Relaxed structures: R-3m YOF(0001) on R-3c CaCO3(0001)

7 cells of YOF(0001) on 4 of CaCO3(0001), with [5-4-10] along [1-210]; the film is strained by +0.0% and +0.0% in the plane and +0.1% along its normal. The learned potential PET-MAD placed the film on the substrate, for up to three pairs of terminations. DFT then relaxed up to 6 Å on each side of the interface, with the rest of the substrate held and the rest of the film rigid, and the same atoms of each slab alone.

The interface (28 C, 28 Ca, 42 F, 126 O and 42 Y atoms), relaxed in r2SCAN+rVV10:
266
Lattice="-10.0129 0 0 5.0064 -8.6714 0 0 0 51.2" pbc="T T F"
O -1.289 -7.001 6.593
O -3.792 -2.665 6.593
C -2.481 -7.444 6.69
O -5.22 -4.378 6.706
C -4.984 -3.108 6.69
O -7.723 -0.042 6.706
O -3.483 -6.641 6.879
O -5.986 -2.305 6.879
Ca -2.85 -4.539 7.65
Ca -5.353 -0.203 7.65
Ca -4.689 -8.437 7.906
Ca -7.192 -4.101 7.906
O 0.706 -4.651 8.852
O -1.798 -0.315 8.852
O 0.56 -6.883 9.03
C -0.003 -5.729 9.014
O -1.943 -2.547 9.03
C -2.506 -1.393 9.014
O -6.343 -5.82 9.18
O -1.275 -5.609 9.193
O -8.847 -1.484 9.18
O -3.778 -1.274 9.193
C -5.07 -5.79 9.374
O -4.438 -4.677 9.383
C -7.573 -1.455 9.374
O -6.941 -0.341 9.383
O -4.442 -6.893 9.539
O -6.945 -2.558 9.539
Ca 2.434 -7.308 10.507
Ca -0.069 -2.973 10.507
Ca -2.427 -7.146 10.653
Ca -4.93 -2.81 10.653
O -0.645 -7.553 12.014
O 4.361 -7.553 12.014
O -3.149 -5.454 12.014
O 1.858 -5.454 12.014
O -6.219 -4.336 12.014
C -2.503 -4.336 12.014
O -1.212 -4.336 12.014
C 2.503 -4.336 12.014
O -3.149 -3.218 12.014
O 1.858 -3.218 12.014
O -5.652 -1.118 12.014
O -0.645 -1.118 12.014
O -8.722 0 12.014
C -5.006 0 12.014
O -3.716 0 12.014
C 0 0 12.014
Ca -5.006 -5.781 13.413
Ca 0 -5.781 13.413
Ca -7.51 -1.445 13.413
Ca -2.503 -1.445 13.413
O -1.858 -8.344 14.811
O 3.149 -8.344 14.811
O -3.794 -7.226 14.811
C -2.503 -7.226 14.811
O 1.212 -7.226 14.811
C 2.503 -7.226 14.811
O -1.858 -6.108 14.811
O 3.149 -6.108 14.811
O -4.361 -4.008 14.811
O 0.645 -4.008 14.811
O -6.297 -2.89 14.811
C -5.006 -2.89 14.811
O -1.291 -2.89 14.811
C 0 -2.89 14.811
O -4.361 -1.773 14.811
O 0.645 -1.773 14.811
Ca -2.503 -4.336 16.209
Ca 2.503 -4.336 16.209
Ca -5.006 0 16.209
Ca 0 0 16.209
O -5.652 -6.899 17.608
O -0.645 -6.899 17.608
C -5.006 -5.781 17.608
O -3.716 -5.781 17.608
C 0 -5.781 17.608
O 1.291 -5.781 17.608
O -5.652 -4.663 17.608
O -0.645 -4.663 17.608
O -8.155 -2.563 17.608
O -3.149 -2.563 17.608
C -7.51 -1.445 17.608
O -6.219 -1.445 17.608
C -2.503 -1.445 17.608
O -1.212 -1.445 17.608
O -8.155 -0.327 17.608
O -3.149 -0.327 17.608
Ca -2.503 -7.226 19.006
Ca 2.503 -7.226 19.006
Ca -5.006 -2.89 19.006
Ca 0 -2.89 19.006
O -1.716 -5.31 20.116
O -4.458 -7.549 20.243
O -3.748 -4.392 20.333
C -2.464 -4.283 20.309
O -1.313 -0.093 20.329
C -0.031 -0.021 20.31
O -6.859 -5.44 20.438
C -7.508 -4.333 20.449
O -6.869 -3.215 20.41
O -9.335 -1.096 20.352
O -1.27 -8.559 20.48
C 0.017 -8.642 20.496
O 1.218 -4.334 20.493
O -1.907 -3.128 20.469
O -4.415 -1.118 20.469
O 0.723 -7.565 20.555
Ca -4.94 -5.874 21.771
Ca -0.133 -5.751 21.83
Ca -7.521 -1.426 21.758
Ca -2.52 -1.353 21.88
O -2.647 -5.975 22.53
O -3.282 -8.1 22.858
C -2.388 -7.176 22.907
O 3.587 -7.349 23.005
O -3.763 -2.945 23.144
O -5.665 -4.112 23.174
C -5.049 -2.978 23.174
O -5.719 -1.883 23.204
O -0.604 -1.718 23.243
O -1.19 -7.422 23.296
C 2.326 -7.319 23.293
O 1.694 -6.195 23.347
C 0.067 -2.812 23.298
O 1.351 -2.796 23.277
O -0.542 -3.951 23.379
O 1.715 -8.425 23.528
Ca -2.533 -4.404 24.433
Ca -4.971 -8.398 24.519
Ca 2.518 -4.446 24.583
O -4.002 -6.21 24.659
Ca -5.32 -0.241 24.767
C -4.818 -5.594 25.425
O -5.954 -6.158 25.68
O -7.712 -0.303 25.713
C -8.171 -1.509 25.815
O -4.5 -4.434 25.891
O -7.351 -2.494 25.878
O 0.569 -1.681 25.872
F -4.213 -1.572 26.086
F -1.507 -4.37 26.537
F -0.383 -7.67 26.81
F 2.025 -5.071 26.77
F -1.779 -0.202 26.864
F -3.897 -6.606 27.259
Y 3.849 -6.867 28.03
Y -3.887 -0.658 28.046
Y -2.517 -8.142 28.09
Y 0.234 -5.7 28.092
Y -3.304 -4.518 28.071
Y -6.988 -3.232 28.102
Y -0.476 -1.863 28.065
F -8.304 -1.502 28.253
O -2.608 -2.432 28.536
O 1.727 -7.256 28.605
O -5.492 -4.777 28.591
O 0.786 -3.696 28.622
O -5.929 -1.199 28.554
O -4.882 -8.466 28.672
O -1.832 -6.083 28.685
O -2.557 -8.175 30.306
O -3.324 -4.449 30.332
O -6.943 -3.192 30.328
O -0.492 -1.931 30.332
O -3.948 -0.694 30.35
O 3.833 -6.843 30.359
O 0.27 -5.698 30.378
Y -6.128 -1.142 30.846
Y -4.752 -8.541 30.882
Y 1.723 -7.301 30.921
Y -1.871 -6.098 30.927
Y -5.476 -4.827 30.899
Y 0.929 -3.594 30.889
Y -2.601 -2.377 30.885
F -0.453 -7.758 31.945
F -4.012 -6.505 31.937
F -1.18 -4.015 31.94
F -4.752 -2.772 31.921
F -8.326 -1.529 31.924
F 2.403 -5.227 31.962
F -1.857 -0.284 31.957
F -4.743 -8.554 33.298
F 1.694 -7.315 33.298
F -1.882 -6.077 33.298
F -5.458 -4.838 33.298
F 0.979 -3.599 33.298
F -2.597 -2.36 33.298
F -6.173 -1.121 33.298
Y -0.452 -7.728 34.346
Y -4.028 -6.489 34.346
Y 2.409 -5.251 34.346
Y -1.167 -4.012 34.346
Y -4.743 -2.773 34.346
Y -8.319 -1.534 34.346
Y -1.882 -0.296 34.346
O -2.597 -8.141 34.902
O 3.84 -6.902 34.902
O 0.264 -5.664 34.902
O -3.312 -4.425 34.902
O -6.888 -3.186 34.902
O -0.452 -1.947 34.902
O -4.028 -0.709 34.902
O -0.452 -7.728 36.621
O -4.028 -6.489 36.621
O 2.409 -5.251 36.621
O -1.167 -4.012 36.621
O -4.743 -2.773 36.621
O -8.319 -1.534 36.621
O -1.882 -0.296 36.621
Y -2.597 -8.141 37.178
Y 3.84 -6.902 37.178
Y 0.264 -5.664 37.178
Y -3.312 -4.425 37.178
Y -6.888 -3.186 37.178
Y -0.452 -1.947 37.178
Y -4.028 -0.709 37.178
F -4.743 -8.554 38.226
F 1.694 -7.315 38.226
F -1.882 -6.077 38.226
F -5.458 -4.838 38.226
F 0.979 -3.599 38.226
F -2.597 -2.36 38.226
F -6.173 -1.121 38.226
F -2.597 -8.141 39.584
F 3.84 -6.902 39.584
F 0.264 -5.664 39.584
F -3.312 -4.425 39.584
F -6.888 -3.186 39.584
F -0.452 -1.947 39.584
F -4.028 -0.709 39.584
Y -4.744 -8.555 40.643
Y 1.693 -7.316 40.643
Y -1.883 -6.077 40.643
Y -5.459 -4.839 40.643
Y 0.978 -3.6 40.643
Y -2.598 -2.361 40.643
Y -6.174 -1.122 40.643
O -0.451 -7.728 41.205
O -4.027 -6.489 41.205
O 2.41 -5.25 41.205
O -1.166 -4.011 41.205
O -4.742 -2.773 41.205
O -8.318 -1.534 41.205
O -1.881 -0.295 41.205
O -4.741 -8.554 42.89
O 1.696 -7.315 42.89
O -1.88 -6.076 42.89
O -5.456 -4.838 42.89
O 0.981 -3.599 42.89
O -2.595 -2.36 42.89
O -6.171 -1.121 42.89
Y -0.45 -7.728 43.462
Y -4.026 -6.489 43.462
Y 2.411 -5.25 43.462
Y -1.165 -4.011 43.462
Y -4.741 -2.773 43.462
Y -8.317 -1.534 43.462
Y -1.88 -0.295 43.462
F -2.594 -8.143 44.525
F 3.843 -6.904 44.525
F 0.267 -5.666 44.525
F -3.309 -4.427 44.525
F -6.885 -3.188 44.525
F -0.448 -1.949 44.525
F -4.024 -0.711 44.525

The strained slab of R-3m YOF(0001) alone (42 F, 42 O and 42 Y atoms), relaxed in r2SCAN+rVV10:
126
Lattice="-10.0129 0 0 5.0064 -8.6714 0 0 0 30.72" pbc="T T F"
F -0.455 -7.702 6.611
F -4.031 -6.462 6.611
F 2.406 -5.224 6.611
F -1.17 -3.985 6.611
F -4.746 -2.746 6.61
F -8.322 -1.508 6.611
F -1.885 -0.269 6.611
Y -2.6 -8.115 7.674
Y 3.837 -6.876 7.674
Y 0.26 -5.637 7.674
Y -3.316 -4.398 7.675
Y -6.892 -3.159 7.675
Y -0.455 -1.921 7.674
Y -4.031 -0.682 7.674
O -4.746 -8.527 8.241
O 1.691 -7.288 8.241
O -1.885 -6.05 8.241
O -5.461 -4.811 8.241
O 0.976 -3.572 8.241
O -2.6 -2.333 8.241
O -6.177 -1.094 8.241
O -2.601 -8.114 9.925
O 3.836 -6.875 9.925
O 0.26 -5.637 9.926
O -3.316 -4.398 9.925
O -6.892 -3.159 9.926
O -0.455 -1.92 9.925
O -4.031 -0.682 9.925
Y -4.746 -8.527 10.49
Y 1.691 -7.288 10.49
Y -1.886 -6.05 10.49
Y -5.462 -4.811 10.49
Y 0.975 -3.572 10.49
Y -2.601 -2.333 10.49
Y -6.177 -1.094 10.49
F -0.455 -7.701 11.539
F -4.031 -6.462 11.539
F 2.406 -5.223 11.539
F -1.17 -3.985 11.539
F -4.746 -2.746 11.539
F -8.322 -1.507 11.539
F -1.885 -0.269 11.539
F -4.746 -8.528 12.907
F 1.69 -7.289 12.907
F -1.886 -6.051 12.907
F -5.462 -4.812 12.907
F 0.975 -3.573 12.907
F -2.601 -2.334 12.907
F -6.177 -1.095 12.907
Y -0.455 -7.702 13.955
Y -4.031 -6.463 13.955
Y 2.406 -5.225 13.955
Y -1.17 -3.986 13.955
Y -4.746 -2.747 13.955
Y -8.322 -1.508 13.955
Y -1.885 -0.27 13.955
O -2.601 -8.115 14.511
O 3.836 -6.876 14.511
O 0.26 -5.638 14.511
O -3.316 -4.399 14.511
O -6.892 -3.16 14.511
O -0.455 -1.921 14.511
O -4.031 -0.682 14.511
O -0.455 -7.702 16.231
O -4.031 -6.463 16.231
O 2.406 -5.225 16.231
O -1.17 -3.986 16.231
O -4.746 -2.747 16.231
O -8.322 -1.508 16.231
O -1.885 -0.27 16.231
Y -2.601 -8.115 16.787
Y 3.836 -6.876 16.787
Y 0.26 -5.638 16.787
Y -3.316 -4.399 16.787
Y -6.892 -3.16 16.787
Y -0.455 -1.921 16.787
Y -4.031 -0.682 16.787
F -4.746 -8.528 17.835
F 1.69 -7.289 17.835
F -1.886 -6.051 17.835
F -5.462 -4.812 17.835
F 0.975 -3.573 17.835
F -2.601 -2.334 17.835
F -6.177 -1.095 17.835
F -2.601 -8.115 19.193
F 3.836 -6.876 19.193
F 0.26 -5.638 19.193
F -3.316 -4.399 19.193
F -6.892 -3.16 19.193
F -0.455 -1.921 19.193
F -4.031 -0.682 19.193
Y -4.747 -8.529 20.252
Y 1.689 -7.29 20.252
Y -1.887 -6.051 20.252
Y -5.463 -4.812 20.252
Y 0.974 -3.574 20.252
Y -2.602 -2.335 20.252
Y -6.178 -1.096 20.252
O -0.455 -7.702 20.814
O -4.031 -6.463 20.814
O 2.406 -5.224 20.814
O -1.17 -3.985 20.814
O -4.746 -2.747 20.814
O -8.322 -1.508 20.814
O -1.885 -0.269 20.814
O -4.745 -8.528 22.5
O 1.692 -7.289 22.5
O -1.884 -6.05 22.5
O -5.46 -4.811 22.5
O 0.977 -3.573 22.5
O -2.599 -2.334 22.5
O -6.175 -1.095 22.5
Y -0.453 -7.702 23.071
Y -4.029 -6.463 23.071
Y 2.407 -5.224 23.071
Y -1.169 -3.985 23.071
Y -4.745 -2.747 23.071
Y -8.321 -1.508 23.071
Y -1.884 -0.269 23.071
F -2.598 -8.117 24.134
F 3.839 -6.878 24.134
F 0.263 -5.64 24.134
F -3.313 -4.401 24.134
F -6.889 -3.162 24.134
F -0.452 -1.923 24.134
F -4.028 -0.684 24.134
